Relaxed structures: amorphous Ta75Ti15Ba10 oxide

A learned potential made each cell by melting and quenching, and DFT then relaxed it at 0 K.

A cell of the glass, with its volume free (Ba3O68Ta22Ti5), relaxed in r2SCAN+rVV10:
98
Lattice="11.1368 0 0 0 11.1368 0 0 0 11.1368" pbc="T T T"
O 10.054 0.075 0.228
O 1.12 2.239 0.386
O 5.412 3.376 0.401
O 5.236 5.961 0.441
O 5.472 0.354 0.52
O 9.498 2.744 0.492
O 3.791 8.124 0.513
O 11.029 9.122 0.679
O 2.818 4.378 0.958
O 0.257 6.245 1.113
Ti 6.351 10.073 1.528
O 3.558 1.831 1.649
Ta 5.477 1.981 1.657
Ti 5.004 7.264 1.744
O 8.156 10.055 1.807
O 7.478 2.334 1.991
Ta 2.031 2.891 1.966
Ba 1.789 8.087 2.129
Ta 10.042 10.063 2.061
O 8.861 5.7 2.213
O 6.861 7.337 2.151
O 0.007 3.609 2.293
Ta 9.306 2.441 2.382
Ta 10.727 5.455 2.542
O 5.125 9.138 2.59
O 9.785 0.742 2.844
O 5.946 0.301 2.867
O 9.728 8.34 2.942
O 3.969 6.445 2.969
O 0.595 10.198 3.198
O 1.498 1.536 3.291
O 5.281 2.809 3.373
O 2.546 3.956 3.508
Ta 8.164 7.29 3.489
O 1 6.144 3.735
O 9.261 3.458 3.976
O 3.031 9.588 4.086
Ti 4.891 10.511 4.089
Ta 1.775 0.085 4.385
O 3.771 0.775 4.421
Ta 3.302 5.315 4.546
O 9.785 6.146 4.47
O 7.483 8.727 4.542
O 7.354 5.924 4.712
Ta 5.577 2.253 5.15
O 4.68 4.393 5.24
O 6.252 0.415 5.35
Ta 8.546 4.592 5.346
O 0.334 0.553 5.538
O 7.151 3.19 5.477
O 1.369 7.992 5.525
Ta 0.345 6.311 5.637
O 3.929 6.985 5.575
O 5.12 9.354 5.692
Ta 3.118 8.634 5.857
O 1.945 5.334 5.997
O 8.744 10.624 6.221
O 10.499 4.571 6.26
Ta 7.031 9.69 6.255
O 2.524 10.598 6.338
O 4.566 2.386 6.717
Ta 10.189 0.416 6.913
O 9.668 2.177 6.916
O 10.397 7.19 6.922
O 7.762 8.125 7.088
O 8.225 4.84 7.203
Ba 5.79 6.016 7.285
O 2.958 8.629 7.772
O 0.379 10.248 7.814
O 6.492 10.284 8.017
Ta 9.899 3.94 8.073
O 2.676 1.284 8.292
Ta 2.258 10.521 8.293
Ta 9.037 7.272 8.36
Ti 4.274 2.535 8.494
O 9.896 0.392 8.91
O 0.194 2.991 8.915
O 5.033 4.216 9.021
O 10.037 5.581 8.97
O 5.083 7.824 9.016
O 5.298 1.362 9.243
O 8.585 3.013 9.195
O 7.622 6.598 9.272
O 9.664 8.731 9.37
O 3.881 10.204 9.522
O 1.547 8.963 9.749
Ta 5.765 10.663 9.743
Ti 1.518 2.106 9.792
O 2.977 3.211 9.806
O 3.052 6.138 9.827
Ta 3.474 7.995 9.753
O 1.246 0.222 9.917
Ta 10.997 9.948 10.045
O 7.487 0.557 10.279
Ta 9.024 1.459 10.25
Ta 4.05 4.705 10.692
O 6.307 9.299 10.972
Ba 7.673 4.951 11.135

A cell of the glass, with its volume free (Ba3O71Ta24Ti4), relaxed in r2SCAN+rVV10:
102
Lattice="11.3348 0 0 0 11.3348 0 0 0 11.3348" pbc="T T T"
Ta 2.219 5.136 0.014
O 10.19 6.964 0.068
O 4.713 11.185 0.071
O 3.098 9 0.473
O 0.446 4.559 0.557
O 3.961 6.32 0.706
O 7.889 9.452 0.663
O 9.1 4.73 0.825
Ta 5.772 5.686 0.859
O 2.961 3.783 1.12
O 1.677 6.758 1.151
O 7.017 7.008 1.167
O 0.364 10.93 1.21
O 2.605 0.893 1.467
Ta 11.157 7.661 1.588
Ti 4.366 0.063 1.861
Ta 10.57 4.235 1.952
Ta 3.039 7.939 1.993
Ba 9.299 0.002 2.063
Ta 6.725 8.825 2.051
O 5.976 10.526 2.292
O 9.636 2.503 2.356
O 5.022 7.859 2.521
Ta 2.521 2.51 2.643
O 5.489 4.928 2.559
O 11.004 6.062 2.576
O 1.317 8.732 2.582
O 4.75 1.768 2.675
O 0.831 3.21 2.721
O 10.007 8.62 2.695
O 3.386 10.043 2.791
Ta 1.438 10.821 2.791
O 7.207 3.089 3.32
O 7.681 8.876 3.614
O 3.046 6.725 3.65
O 11.3 10.843 3.792
O 2.193 0.997 3.892
Ta 5.38 3.199 3.888
Ti 4.803 6.442 3.903
O 3.411 3.47 4.039
O 10.059 4.328 3.982
Ta 8.898 2.913 4.13
O 9.317 6.645 4.724
Ta 9.357 8.379 4.674
O 9.418 1.198 4.821
O 5.349 4.901 4.977
Ba 0.536 5.817 5.22
O 5.448 7.345 5.239
O 11.189 8.562 5.326
O 5.739 2.3 5.478
O 8.293 3.27 5.973
Ba 3.398 0.989 6.368
O 8.658 8.709 6.439
O 2.171 10.134 6.439
O 11.195 2.863 6.523
Ti 5.702 5.903 6.518
Ta 10.044 1.297 6.685
O 7.498 6.18 6.747
O 10.895 11.015 6.827
Ta 0.677 9.3 6.902
Ta 6.894 2.79 7.221
O 4.043 6.237 7.229
O 1.491 7.562 7.207
O 8.302 1.069 7.526
O 5.854 4.274 7.462
O 1.429 4.876 7.619
Ta 8.379 7.377 7.864
O 5.676 1.558 8.037
O 10.329 7.115 7.984
O 1.745 1.842 8.25
Ta 2.57 6.383 8.346
Ta 0.384 3.449 8.404
O 6.772 8.2 8.541
O 10.362 1.847 8.605
O 7.892 3.18 8.86
O 0.262 9.405 8.905
O 4.675 10.689 8.868
O 3.247 8.106 9.122
O 10.362 4.396 9.29
O 8.288 5.98 9.359
O 7.273 10.932 9.469
Ta 8.693 1.273 9.631
O 9.04 8.537 9.609
Ta 5.433 0.919 9.842
O 3.333 5.337 9.773
Ta 10.91 7.665 9.764
O 1.093 6.514 9.864
Ti 2.192 1.785 9.99
O 1.595 3.583 9.987
O 2.265 10.871 10.033
Ta 7.307 9.212 10.097
Ta 3.84 9.524 10.109
O 4.015 2.083 10.173
Ta 8.608 4.398 10.313
O 9.809 11.179 10.354
Ta 0.377 10.754 10.599
O 6.961 1.582 10.689
O 0.617 1.298 10.764
O 5.565 8.782 10.835
O 9.268 2.533 10.86
O 6.621 4.563 11.021
O 0.272 8.876 11.285

A cell of the glass, with its volume free (Ba3O68Ta22Ti5), relaxed in r2SCAN+rVV10:
98
Lattice="11.1278 0 0 0 11.1278 0 0 0 11.1278" pbc="T T T"
O 4.344 2.515 0.326
O 4.216 5.667 0.342
O 4.243 8.517 0.267
O 1.884 9.718 0.542
Ta 7.823 3.211 0.641
O 1.677 1.469 0.684
Ta 0.594 11.057 0.746
O 1.495 5.641 1.027
O 6.186 4.271 1.06
O 9.813 0.63 1.314
O 3.846 0.06 1.36
O 8.545 4.761 1.601
O 7.755 10.382 1.593
O 7.155 7.266 1.673
Ti 3.4 9.33 1.673
Ta 3.328 1.864 1.836
Ta 3.044 5.667 1.897
O 7.595 2.062 2.104
O 3.029 3.796 2.174
O 2.59 7.685 2.445
Ta 6.929 8.947 2.484
O 5.171 9.187 2.547
Ta 6.986 5.499 2.594
O 0.685 10.848 2.555
Ta 8.865 0.953 3.091
O 4.838 1.897 3.147
O 5.126 5.859 3.085
O 2.162 1.666 3.47
O 0.124 6.441 3.499
O 9.937 2.194 3.745
O 3.058 10.084 3.67
O 7.058 3.961 3.822
O 9.521 10.394 3.771
O 2.648 5.646 4.002
O 7.99 6.37 4.033
Ti 1.62 0.085 4.13
Ta 1.46 7.414 4.156
O 7.306 9.007 4.317
O 7.31 0.913 4.399
Ta 5.956 2.594 4.417
Ba 0.677 3.853 4.421
O 0.782 9.201 4.565
O 3.536 7.787 4.919
O 4.734 3.94 5.105
Ta 4.335 5.821 5.083
Ti 3.686 9.564 5.371
Ta 10.219 9.872 5.448
O 0.306 0.528 5.488
O 5.899 6.759 5.534
Ta 7.671 7.499 5.534
O 5.298 10.264 5.489
O 9.517 8.149 5.658
O 2.639 11.117 5.928
O 1.206 6.94 6.058
O 6.043 1.798 6.209
Ta 6.923 10.978 6.205
O 8.832 10.879 6.307
O 1.784 4.073 6.811
O 3.65 5.999 6.861
O 7.112 9.026 6.879
O 3.086 8.953 7.225
O 0.209 9.865 7.17
Ta 1.317 0.407 7.293
O 6.812 4.108 7.304
O 7.83 6.714 7.343
Ta 2.393 7.281 7.514
O 0.232 1.943 7.762
O 6.563 0.301 7.994
Ti 6.653 2.33 7.954
O 2.735 1.507 8.123
O 8.514 2.176 8.059
Ta 2.007 3.285 8.397
O 9.356 8.965 8.488
Ta 7.528 5.251 8.616
O 9.272 4.547 8.745
O 0.753 7.623 8.805
Ta 7.498 8.387 8.753
O 5.227 2.51 9.043
Ta 10.003 2.639 9.099
O 5.615 8.307 9.09
Ta 11.089 9.27 9.07
O 1.294 10.719 9.122
O 3.094 6.978 9.307
O 3.331 4.148 9.416
O 5.65 5.638 9.395
O 0.519 3.741 9.491
O 7.976 6.862 9.806
Ba 4.495 11.105 9.813
O 10.001 0.806 9.859
O 7.079 3.755 9.974
O 7.557 9.746 10.129
Ti 4.59 7.154 10.169
Ta 5.007 3.987 10.383
O 7.463 1.353 10.797
O 9.548 3.151 10.937
O 10.428 9.678 10.885
Ba 10.461 5.797 10.977
Ta 8.613 11.065 10.974

A cell of the glass, with its volume free (Ba3O71Ta24Ti4), relaxed in r2SCAN+rVV10:
102
Lattice="11.2722 0 0 0 11.2722 0 0 0 11.2722" pbc="T T T"
O 6.825 9.332 0.004
Ta 5.61 7.153 0.093
O 3.954 8.538 0.08
Ti 8.799 8.774 0.175
O 7.478 6.912 0.348
Ta 0.209 10.831 0.335
O 9.203 10.594 0.49
O 6.861 1.006 0.603
O 2.49 5.818 0.596
O 8.926 2.013 0.801
Ta 10.59 3.021 0.895
O 9.261 4.554 0.904
O 4.518 11.019 0.976
O 0.005 1.267 1.208
Ta 2.883 9.667 1.436
O 9.367 7.805 1.639
Ta 8.64 6.018 1.88
O 4.93 7.091 1.967
O 2.237 7.989 2.009
O 1.145 10.266 2.006
Ti 8.335 0.341 2.063
O 0.23 3.742 2.304
Ta 2.893 6.182 2.359
O 6.749 10.882 2.617
O 5.362 2.183 2.742
Ta 4.97 0.301 2.868
O 4.057 4.678 2.924
O 7.051 5.773 2.866
O 3.847 9.912 3.025
O 9.537 10.425 3.004
O 3.029 1.141 3.105
O 9.924 5.829 3.24
O 1.367 5.84 3.328
O 8.684 1.417 3.49
Ba 11.244 8.286 3.508
Ta 5.676 6.862 3.815
O 3.651 7.104 4.041
O 6.933 8.253 3.973
O 0.231 1 4.115
Ta 5.143 3.567 4.068
Ta 11.263 4.548 4.121
O 6.976 3.377 4.441
Ta 1.956 1.552 4.534
Ta 9.78 0.188 4.613
O 9.802 3.547 4.693
O 5.25 11.245 4.73
O 1.423 3.39 4.82
O 5.514 5.373 5.023
O 4.219 2.455 5.274
O 8.194 10.415 5.329
O 11.258 5.717 5.625
O 10.906 10.14 5.594
Ta 8.294 2.936 5.748
O 5.203 7.891 5.666
Ta 6.763 9.257 5.71
O 2.283 0.259 5.841
O 1.9 8.719 5.825
Ta 3.259 7.451 5.925
O 9.308 1.329 6.157
O 2.493 5.817 6.346
Ta 5.223 0.899 6.429
O 6.721 1.895 6.661
O 7.656 8.27 6.912
Ta 1.096 10.216 6.929
O 8.272 4.215 6.988
O 5.897 10.466 7.009
Ta 0.837 5.275 7.301
O 0.226 0.644 7.459
O 0.204 3.523 7.653
Ba 6.474 5.947 7.657
O 3.712 7.81 7.723
O 3.981 1.206 7.779
Ba 8.984 10.422 8.004
O 11.043 6.553 8.098
O 0.087 9.201 8.166
O 2.557 10.215 8.308
O 4.705 4.115 8.52
Ta 0.081 1.937 8.795
O 1.991 5.257 8.881
Ti 3.292 0.641 9.344
O 1.884 1.766 9.318
O 9.409 2.176 9.263
Ta 3.532 8.728 9.358
O 7.155 0.404 9.494
O 5.298 7.643 9.563
O 4.619 10.387 9.573
Ta 11.205 7.715 9.695
O 1.857 8.009 9.757
O 9.225 8.188 9.777
O 11.034 0.349 9.96
O 6.823 3.373 10.222
Ta 4.778 3.602 10.204
O 4.653 1.569 10.284
Ta 7.913 1.93 10.405
O 0.238 3.401 10.562
Ti 1.613 4.853 10.561
O 0.109 6.17 10.705
O 3.009 3.648 10.822
Ta 5.92 10.934 10.882
O 2.136 10.687 11.02
O 5.227 5.362 11.066
O 11.035 8.966 11.249

A cell of the glass, with its volume free (Ba3O68Ta22Ti5), relaxed in r2SCAN+rVV10:
98
Lattice="11.0624 0 0 0 11.0624 0 0 0 11.0624" pbc="T T T"
O 7.054 6.073 0.268
Ta 8.867 6.039 0.39
O 1.803 1.034 0.544
Ba 0.199 9.621 0.683
O 5.633 8.258 1.179
Ta 5.171 10.218 1.151
O 8.983 4.274 1.255
Ti 2.644 5.184 1.263
O 4.675 5.537 1.301
O 4.954 1.302 1.539
Ba 6.449 3.503 1.487
O 3.386 10.405 1.545
O 10.61 2.349 1.58
O 3.034 3.336 1.66
Ta 3.158 1.458 1.9
O 0.975 5.266 1.895
O 9.474 6.71 2.087
O 6.711 10.64 2.192
O 3.002 6.712 2.433
Ta 5.068 6.857 2.609
O 9.897 10.545 2.559
O 0.76 7.855 2.82
O 6.716 6.144 3.21
Ta 10.867 6.187 3.194
O 8.442 1.691 3.252
Ta 8.25 10.706 3.303
Ta 10.172 2.462 3.442
O 4.315 8.534 3.354
O 10.368 4.294 3.618
O 3.28 1.12 3.737
Ta 2.475 8.046 3.807
O 0.688 1.466 3.919
O 8.056 8.868 3.925
O 1.916 9.864 3.918
O 6.316 3.657 4.208
O 4.565 5.955 4.433
O 1.534 6.296 4.703
O 10.052 6.623 4.881
Ta 1.865 0.385 4.997
Ta 6.576 5.285 5.049
O 7.647 10.978 5.14
Ba 5.612 1.486 5.292
O 9.868 2.428 5.466
O 3.193 7.828 5.609
O 6.841 7.199 5.682
Ta 7.262 9.001 5.667
O 2.796 4.122 5.845
O 5.435 9.547 5.987
O 2.911 1.517 6.172
O 8.073 4.789 6.164
Ta 3.622 5.824 6.173
Ta 0.332 6.55 6.242
O 0.409 0.292 6.315
O 2.475 10.081 6.398
O 5.368 4.999 6.588
O 0.247 8.363 6.56
Ta 10.488 1.846 7.057
O 10.666 5.027 7.119
Ta 3.91 9.101 7.109
O 8.277 9.146 7.236
Ti 2.891 2.964 7.273
O 1.989 6.326 7.373
O 4.833 2.577 7.555
O 4.424 7.228 7.564
O 9.426 0.445 7.743
Ti 0.936 9.648 7.808
O 1.075 2.539 7.861
Ta 8.873 4.861 7.901
O 4.42 10.69 8.109
O 3.476 4.699 8.194
O 8.939 6.758 8.2
O 9.322 2.922 8.269
O 6.83 1.087 8.449
O 2.379 8.558 8.43
Ti 5.388 4.176 8.676
O 7.132 4.559 8.655
O 10.623 9.088 8.908
Ta 8.778 8.511 8.99
O 1.264 11.04 8.969
Ta 5.02 1.169 9.08
Ta 3.157 6.614 9.103
Ta 8.513 0.918 9.345
O 3.159 1.914 9.256
O 6.866 8.163 9.489
O 4.953 5.779 9.65
Ta 1.363 1.661 9.867
O 5.42 2.897 10.016
O 9.571 4.911 10.005
O 8.433 10.274 10.039
O 10.428 1.309 10.113
O 4.043 7.972 10.188
O 0.72 3.395 10.428
Ti 5.736 7.272 10.5
O 5.384 10.922 10.518
O 2.32 5.845 10.611
O 8.22 2.241 10.744
O 9.408 7.713 10.711
Ta 9.957 3.137 11.036

A cell of the glass, with its volume free (Ba3O68Ta22Ti5), relaxed in r2SCAN+rVV10:
98
Lattice="11.1187 0 0 0 11.1187 0 0 0 11.1187" pbc="T T T"
Ta 1.65 2.241 0.02
O 8.488 8.621 0.035
O 0.626 9.289 0.048
O 5.16 7.847 0.347
O 3.918 5.285 0.379
O 0.388 5.838 0.449
O 4.996 10.332 0.432
O 3.301 1.511 0.752
Ti 5.015 0.927 0.868
O 0.44 1.001 0.91
Ta 9.338 1.045 1.164
O 2.734 7.609 1.165
O 7.518 0.793 1.549
Ta 4.054 8.945 1.55
O 9.879 10.255 1.511
O 1.374 3.496 1.605
Ba 9.145 4.669 1.632
O 5.266 2.964 1.672
O 7.378 6.549 1.696
O 2.682 10.274 1.745
Ti 0.737 7.006 1.834
O 10.037 7.283 1.847
Ta 8.291 8.043 1.931
Ta 0.771 10.307 1.859
O 7.102 9.502 2.381
O 9.779 2.151 2.633
O 5.209 0.55 2.774
O 0.842 8.66 2.818
O 0.68 5.719 3.11
Ta 1.615 4.023 3.337
O 4.574 8.576 3.29
O 3.119 2.824 3.429
Ta 7.143 11.078 3.441
O 0.499 0.183 3.482
Ta 4.845 2.237 3.722
O 3.053 5.327 3.941
O 6.904 1.978 4.024
O 8.461 7.792 3.988
O 8.906 0.139 4.083
O 0.479 2.993 4.401
Ta 10.39 1.411 4.49
O 5.542 3.928 4.504
O 8.177 4.96 4.489
O 5.93 6.585 4.462
O 6.325 10.159 4.842
Ta 5.257 8.51 5.143
O 4.309 1.308 5.245
Ta 4.398 5.496 5.167
Ta 7.402 3.378 5.343
Ta 7.822 6.706 5.316
Ba 1.207 9.239 5.339
O 9.068 2.533 5.444
O 3.907 9.682 5.757
O 3.99 7.169 5.925
O 11.036 0.533 6.047
O 6.694 8.01 6.345
O 3.799 4.373 6.565
O 9.268 6.912 6.565
Ti 3.964 0.185 6.695
O 6.505 2.377 6.699
O 6.888 5.025 6.726
O 2.256 10.883 7.24
O 1.655 2.421 7.274
O 1.547 7.952 7.419
O 5.465 11.036 7.727
Ta 0.723 0.834 7.881
O 3.984 1.727 7.952
Ta 3.014 3.492 8.06
O 10.196 1.778 8.266
O 1.732 4.86 8.3
Ta 5.931 1.765 8.385
Ti 9.317 7.155 8.362
Ta 6.636 5.032 8.701
O 8.981 8.985 8.664
O 0.276 10.133 8.739
O 7.625 3.315 8.797
O 5.094 3.735 8.753
O 7.465 0.727 8.946
O 9.962 5.4 8.889
O 7.648 6.617 8.967
O 5.027 6.281 9.07
Ta 1.546 8.587 9.07
Ba 6.393 9.12 9.258
Ti 8.806 1.907 9.356
O 10.856 7.645 9.499
O 1.533 1.157 9.608
O 3.392 8.737 9.618
Ta 0.506 5.357 9.711
O 2.011 6.742 9.849
O 3.12 3.312 10.082
O 0.474 3.554 10.286
Ta 9.959 9.489 10.301
O 9.481 0.21 10.353
O 5.558 1.852 10.419
Ta 3.866 6.89 10.445
O 6.511 4.627 10.711
O 9.055 2.547 11.109
Ta 4.925 3.724 11.075
